Relaxed surfaces of AlCu4Te5 (I-4)

Miller indices refer to the conventional cell with roughly a = 9.7 Å, c = 6.2 Å. A slab's termination, or an adsorbate's site, needn't be the most stable one. Unless it was free, the lattice is the bulk crystal's, which may come from another functional.

A (231) slab (5 Al, 20 Cu and 25 Te atoms), relaxed in r2SCAN+rVV10 with the first 20 atoms held:
50
Lattice="7.224 0 0 -1.3226 14.8995 0 0 0 26.0244" pbc="T T F"
Al 0 0 10.841
Te 3.517 10.69 11.036
Cu 2.302 12.905 11.344
Te -0.071 8.647 11.434
Cu 5.928 10.815 11.788
Te 3.6 6.676 11.868
Cu 2.306 8.817 12.236
Te -0.114 4.6 12.347
Cu 5.987 6.838 12.735
Te 3.619 2.509 12.853
Al 2.361 4.788 13.21
Te -0.024 0.579 13.404
Cu 5.985 2.793 13.713
Te 2.289 13.434 13.803
Cu 2.387 0.703 14.157
Te 5.961 11.463 14.237
Cu 4.667 13.604 14.605
Te 2.247 9.387 14.716
Cu 1.124 11.626 15.104
Te 5.98 7.296 15.222
Te 4.458 12.017 7.093
Te 0.963 9.793 7.466
Te 4.661 7.806 7.996
Cu -0.632 11.528 8.261
Al 3.383 10.038 8.427
Te 1.02 5.963 8.888
Cu -0.223 8.125 8.951
Te 1.128 1.793 9.336
Te 4.702 3.937 9.293
Cu 3.446 6.082 9.41
Cu 4.696 12.617 9.55
Cu -0.105 3.947 9.889
Te 3.401 14.776 9.985
Cu 3.43 2.085 10.357
Te -0.023 12.594 10.476
Cu 0.863 2.98 15.373
Cu 4.46 0.859 15.622
Al 4.708 9.559 15.622
Cu 4.663 5.195 15.679
Te 2.159 5.219 15.773
Al -0.449 13.875 16.045
Cu 1.168 7.582 16.222
Te 5.737 3.04 16.286
Te 2.12 1.228 16.724
Cu 1.129 9.978 17.027
Cu 2.992 11.927 17.235
Te 4.333 14.099 17.174
Te 0.534 12.241 17.848
Te 4.301 9.964 18.196
Te 2.074 8.228 18.565

A (110) slab (4 Al, 16 Cu and 20 Te atoms), relaxed in r2SCAN+rVV10 with the first 14 atoms held:
40
Lattice="7.224 0 0 2.5029 10.6833 0 0 0 27.4751" pbc="T T F"
Cu 1.266 3.715 11.769
Cu 6.13 9.056 11.769
Te 6.103 4.245 12.474
Te 3.743 9.586 12.474
Cu 4.809 2.162 13.093
Cu 2.448 7.504 13.093
Te 2.432 2.671 13.738
Te 7.295 8.013 13.738
Cu 1.207 0.571 14.382
Cu 6.071 5.912 14.382
Te 6.02 1.016 15.001
Te 3.66 6.357 15.001
Cu 2.445 4.235 15.706
Cu 7.308 9.577 15.706
Te 7.725 10.658 7.306
Te 4.741 3.971 8.189
Te 2.593 9.009 8.283
Cu 6.231 1.969 8.566
Cu 3.809 1.774 9.141
Cu 6.173 9.991 9.248
Te 1.322 2.195 9.646
Cu 8.536 7.352 9.596
Te 6.051 7.498 9.688
Al 4.847 5.256 10.407
Al 2.641 10.656 10.356
Te 4.885 0.536 11.206
Te 2.437 5.852 11.213
Te 7.251 4.757 16.345
Te 4.918 10.238 16.312
Al 5.936 2.561 17.136
Al 3.697 8.044 17.082
Cu 4.698 5.326 17.176
Te 8.398 8.444 17.682
Te 3.467 3.166 17.849
Cu 6.687 6.606 17.902
Cu 2.322 0.863 18.511
Cu 7.947 10.434 19.15
Te 7.138 1.546 19.191
Te 4.849 7.349 19.373
Te 5.79 9.978 20.248

A (101) slab (3 Al, 12 Cu and 15 Te atoms), relaxed in r2SCAN+rVV10 with the first 12 atoms held:
30
Lattice="7.224 0 0 1.1803 7.1269 0 0 0 28.4728" pbc="T T F"
Cu 1.207 3.446 11.438
Te 6.02 3.854 12.082
Cu 4.809 1.655 12.431
Te 2.432 2.062 13.144
Cu 2.446 6.972 13.374
Te 6.103 0.301 14.13
Al 6.044 5.125 14.382
Te 3.569 5.559 15.152
Cu 2.445 3.301 15.332
Te 7.302 3.66 16.164
Cu 6.071 1.445 16.39
Te 3.66 1.852 17.035
Te 1.594 5.686 7.303
Te 4.328 4.234 7.875
Cu 6.901 4.514 8.553
Cu 3.527 2.232 9.073
Te 0.999 2.323 9.152
Al 1.218 7.044 9.495
Te 4.741 0.363 10.195
Cu 4.846 5.124 10.172
Te 2.539 5.618 11.279
Cu 3.704 6.742 17.393
Te 0.105 0.017 18.034
Cu 7.32 4.876 18.392
Te 4.84 5.22 19.015
Al 3.607 2.879 19.479
Cu 6.604 6.791 19.819
Cu 6.933 1.603 19.961
Te 1.222 3.558 20.277
Te 4.842 1.539 21.35
